Relaxed structures: R-3m KTbS2(0001) on P-3m1 MgI2(0001)

2 cells of KTbS2(0001) on 2 of MgI2(0001), with [11-20] along [11-20]; the film is strained by +2.9% and +2.9% in the plane and −1.9% along its normal. The learned potential PET-MAD placed the film on the substrate, for up to three pairs of terminations. DFT then relaxed up to 6 Å on each side of the interface, with the rest of the substrate held and the rest of the film rigid, and the same atoms of each slab alone.

The interface (12 I, 6 K, 6 Mg, 12 S and 6 Tb atoms), relaxed in r2SCAN+rVV10:
42
Lattice="4.1553 0 0 0 7.1972 0 0 0 53.76" pbc="T T F"
I 2.075 1.196 6.7
I 4.152 4.794 6.7
Mg 2.073 3.593 8.354
Mg 4.15 7.192 8.354
I 4.151 2.395 10.015
I 2.073 5.993 10.015
I 2.078 1.2 13.535
I 0 4.798 13.535
Mg 0 0 15.201
Mg 2.078 3.599 15.201
I 0 2.399 16.866
I 2.078 5.998 16.866
I 0.013 4.8 20.348
I 2.091 1.193 20.374
Mg 2.092 3.612 21.998
Mg 0.013 7.179 22.054
I 0.015 2.42 23.684
I 2.091 5.97 23.712
K 2.102 1.206 26.429
S 2.103 3.571 28.193
S 0.025 7.183 28.16
Tb 0.025 2.407 29.645
Tb 2.103 5.944 29.59
S 2.103 1.161 31.058
S 0.025 4.794 31.06
K 2.103 3.577 33.178
K 0.026 7.176 33.178
S 0.025 2.376 35.302
S 2.103 5.975 35.302
Tb 2.104 1.178 36.747
Tb 0.026 4.777 36.747
S 2.104 3.577 38.193
S 0.026 7.175 38.193
K 0.026 2.377 40.316
K 2.103 5.976 40.316
S 2.102 1.201 42.422
S 0.024 4.753 42.423
Tb 0.024 7.148 43.825
Tb 2.102 3.601 43.894
S 0.025 2.356 45.319
S 2.105 5.994 45.263
K 2.104 1.141 47.107

The strained slab of R-3m KTbS2(0001) alone (6 K, 12 S and 6 Tb atoms), relaxed in r2SCAN+rVV10:
24
Lattice="4.1553 0 0 0 7.1972 0 0 0 34.56" pbc="T T F"
K 2.108 1.205 6.924
S 2.108 3.555 8.739
S 0.03 7.189 8.688
Tb 2.108 5.939 10.121
Tb 0.03 2.398 10.187
S 2.108 1.149 11.599
S 0.03 4.794 11.592
K 2.108 3.572 13.71
K 0.03 7.171 13.71
S 0.029 2.372 15.834
S 2.107 5.97 15.834
Tb 2.108 1.174 17.279
Tb 0.03 4.772 17.279
S 2.108 3.572 18.726
S 0.03 7.171 18.726
K 0.03 2.373 20.848
K 2.108 5.971 20.848
S 2.106 1.196 22.955
S 0.029 4.749 22.955
Tb 2.106 3.597 24.426
Tb 0.029 7.143 24.357
S 2.109 5.99 25.795
S 0.029 2.351 25.851
K 2.108 1.137 27.64
